Relaxed structures: I4/mmm KrF2(112) on F-43m BeS(110)

2 cells of KrF2(112) on 3 of BeS(110), with [1-10] along [1-1-2]; the film is strained by +5.0% and −2.2% in the plane and +1.1% along its normal. The learned potential PET-MAD placed the film on the substrate, for up to three pairs of terminations. DFT then relaxed up to 6 Å on each side of the interface, with the rest of the substrate held and the rest of the film rigid, and the same atoms of each slab alone.

The interface (33 Be, 36 F, 18 Kr and 33 S atoms), relaxed in r2SCAN+rVV10:
120
Lattice="3.4399 4.8647 0 -6.8798 4.8647 0 0 0 53.76" pbc="T T F"
S -1.722 3.59 6.923
S 1.717 3.59 6.923
S -1.722 8.455 6.923
Be -3.442 4.526 7.414
Be -0.002 4.526 7.414
Be -3.442 9.39 7.414
S 0.002 1.22 8.731
Be -1.718 2.434 8.673
Be 1.722 2.434 8.673
S -3.438 6.085 8.731
S 0.002 6.085 8.731
Be -1.718 7.299 8.673
S -1.719 3.641 10.429
S 1.72 3.641 10.429
S -1.719 8.506 10.429
Be -3.439 4.861 10.46
Be 0.001 4.861 10.46
Be -3.439 9.726 10.46
S 0 1.216 12.153
Be -1.72 2.432 12.153
Be 1.72 2.432 12.153
S -3.44 6.081 12.153
S 0 6.081 12.153
Be -1.72 7.297 12.153
Be 0 0 13.873
S -5.16 3.649 13.873
S -1.72 3.648 13.873
S 1.72 3.648 13.873
Be -3.44 4.865 13.873
Be 0 4.865 13.873
S 0 1.216 15.592
Be -1.72 2.432 15.592
Be 1.72 2.432 15.592
S -3.44 6.081 15.592
S 0 6.081 15.592
Be -1.72 7.297 15.592
Be 0 0 17.312
S -5.16 3.648 17.312
S -1.72 3.648 17.312
S 1.72 3.648 17.312
Be -3.44 4.865 17.312
Be 0 4.865 17.312
S 0 1.216 19.032
Be -1.72 2.432 19.032
Be 1.72 2.432 19.032
S -3.44 6.081 19.032
S 0 6.081 19.032
Be -1.72 7.297 19.032
S -1.723 3.67 20.723
Be -0.002 0.029 20.772
S -5.166 3.655 20.75
S 1.732 3.654 20.761
Be -3.445 4.876 20.764
Be 0.012 4.882 20.773
S 0.005 6.128 22.442
S -0.013 1.292 22.486
Be -1.728 2.518 22.511
S -3.44 6.098 22.45
Be -1.715 7.325 22.544
Be 1.716 2.488 22.572
Be -3.451 9.548 23.932
S -1.728 3.938 24.021
S -5.188 3.685 24.19
S 1.719 3.708 24.225
Be -3.525 4.958 24.441
Be 0.055 5.006 24.431
F 0.07 6.016 25.428
F -3.545 5.915 25.484
Kr -0.424 1.744 26.323
F -5.554 4.449 27.18
Kr -3.858 3.859 27.783
F 2.083 3.542 28.254
F -1.36 5.914 28.319
F -2.219 3.218 28.49
Kr -3.531 7.779 29.505
Kr -0.082 5.275 29.565
F -0.952 2.484 30.548
F -4.357 4.998 30.56
F 1.186 4.611 30.825
F -2.246 7.127 30.766
Kr 0.171 1.685 31.844
Kr -3.254 4.146 31.856
F -0.538 6.07 32.601
F -3.978 8.503 32.601
F -2.151 3.31 33.156
F -5.591 5.742 33.156
Kr 0.49 5.219 33.957
Kr -2.95 7.652 33.957
F -0.311 2.262 34.758
F -3.751 4.694 34.758
F 1.516 4.366 35.313
F -1.924 6.798 35.313
Kr 0.716 1.411 36.114
Kr -2.724 3.843 36.114
F -0.084 5.75 36.916
F -3.524 8.182 36.916
F -1.697 2.99 37.471
F -5.137 5.422 37.471
Kr 0.943 4.899 38.272
Kr -2.497 7.331 38.272
F 0.142 1.941 39.073
F -3.298 4.373 39.073
F 1.969 4.045 39.629
F -1.471 6.478 39.629
Kr -2.323 3.556 40.492
Kr -5.763 5.989 40.492
F 0.161 5.399 41.493
F -3.279 7.832 41.493
F -1.332 2.74 41.902
F -4.772 5.173 41.902
Kr 1.242 4.628 42.853
Kr -2.198 7.06 42.853
F 0.251 1.701 43.825
F -3.189 4.133 43.825
F 2.317 3.856 44.245
F -1.123 6.288 44.245
Kr -2.095 3.333 45.171
Kr -5.535 5.765 45.171
F -1.011 2.532 46.503
F -4.451 4.964 46.503

The strained slab of I4/mmm KrF2(112) alone (36 F and 18 Kr atoms), relaxed in r2SCAN+rVV10:
54
Lattice="3.4399 4.8647 0 -6.8798 4.8647 0 0 0 34.56" pbc="T T F"
F -1.172 3.089 7.322
F -4.577 5.568 7.324
Kr -0.046 2.273 8.599
Kr -3.455 4.75 8.603
F 2.438 4.17 9.455
F -0.984 6.633 9.455
F -2.328 3.926 9.905
F -5.797 6.316 9.905
Kr 0.145 5.811 10.747
Kr -3.313 8.216 10.746
F -0.817 2.843 11.678
F -4.254 5.276 11.681
F 1.29 4.984 12.019
F -2.166 7.394 12.018
Kr 0.263 2 12.992
Kr -3.18 4.428 12.995
F -0.496 6.349 13.768
F -3.936 8.781 13.768
F -2.109 3.589 14.323
F -5.549 6.021 14.323
Kr 0.531 5.498 15.124
Kr -2.909 7.93 15.124
F -0.269 2.54 15.925
F -3.709 4.973 15.925
F 1.558 4.644 16.481
F -1.882 7.077 16.481
Kr 0.758 1.689 17.281
Kr -2.682 4.121 17.281
F -0.043 6.028 18.083
F -3.483 8.461 18.083
F -1.656 3.268 18.638
F -5.096 5.7 18.638
Kr 0.985 5.177 19.439
Kr -2.455 7.61 19.439
F 0.184 2.22 20.241
F -3.256 4.652 20.241
F 2.011 4.324 20.796
F -1.429 6.756 20.796
Kr -2.282 3.835 21.659
Kr -5.722 6.267 21.659
F 0.203 5.678 22.66
F -3.237 8.11 22.66
F -1.29 3.019 23.069
F -4.73 5.451 23.069
Kr 1.284 4.907 24.021
Kr -2.156 7.339 24.021
F 0.292 1.979 24.992
F -3.148 4.412 24.992
F 2.359 4.135 25.412
F -1.081 6.567 25.412
Kr -2.054 3.611 26.338
Kr -5.494 6.044 26.338
F -0.97 2.81 27.67
F -4.41 5.243 27.67
